Relaxed point defects in TiSb (P213)

Each is one defect in a periodic cell, named by the atoms that it adds and removes. Nearby atoms may have rearranged, and its site needn't be the most stable one. Unless it was free, the lattice is the bulk crystal's, which may come from another functional.

One interstitial O atom (OSb32Ti32), relaxed in r2SCAN with the lattice free:
65
Lattice="10.8198 -0.0233 -0.0233 -0.0233 10.8198 0.0233 -0.0233 0.0233 10.8198" pbc="T T T"
Ti 6.104 0.771 0.737
Sb 1.982 8.843 0.723
Ti 0.791 0.756 0.802
Sb 7.243 3.596 0.822
Ti 0.754 6.169 0.776
Ti 6.161 6.205 0.75
Sb 7.245 8.985 0.829
Sb 1.876 3.58 0.865
Sb 8.787 0.985 1.83
Sb 3.575 6.273 1.839
Sb 8.969 6.253 1.829
Sb 3.546 0.88 1.857
Ti 4.655 3.475 1.939
Ti 10.065 3.463 1.923
Ti 10.069 8.922 1.914
Ti 4.656 8.896 1.951
O 0.376 10.449 2.33
Ti 1.945 4.744 3.471
Ti 7.343 4.662 3.453
Sb 6.258 7.274 3.549
Ti 1.88 10.058 3.456
Ti 7.339 10.067 3.46
Sb 6.248 1.876 3.56
Sb 0.825 7.303 3.58
Sb 0.852 2.062 3.684
Sb 4.548 4.567 4.544
Ti 8.879 1.946 4.623
Ti 3.458 1.964 4.648
Sb 9.941 4.577 4.552
Ti 3.458 7.36 4.64
Ti 8.853 7.367 4.641
Sb 4.548 9.972 4.556
Sb 9.817 9.973 4.738
Ti 0.759 0.783 6.162
Ti 6.163 0.777 6.159
Sb 7.254 3.571 6.247
Ti 0.743 6.193 6.175
Ti 6.162 6.18 6.156
Sb 1.86 3.605 6.296
Sb 1.817 8.972 6.28
Sb 7.206 8.965 6.282
Sb 3.552 0.872 7.243
Sb 3.549 6.272 7.241
Sb 8.958 6.277 7.243
Sb 8.949 0.884 7.253
Ti 4.645 3.479 7.34
Ti 10.048 3.482 7.339
Ti 4.597 8.893 7.364
Ti 10.031 8.88 7.421
Ti 1.932 4.687 8.905
Ti 7.346 4.664 8.857
Sb 6.26 7.276 8.948
Ti 1.905 10.094 8.868
Ti 7.326 10.082 8.87
Sb 0.853 1.879 8.953
Sb 6.258 1.867 8.954
Sb 0.843 7.274 8.972
Ti 3.465 1.963 10.043
Ti 8.861 1.972 10.044
Sb 4.553 4.565 9.952
Sb 9.953 4.567 9.95
Ti 3.512 7.313 9.99
Ti 8.862 7.367 10.036
Sb 4.529 9.982 9.95
Sb 9.922 10 9.979
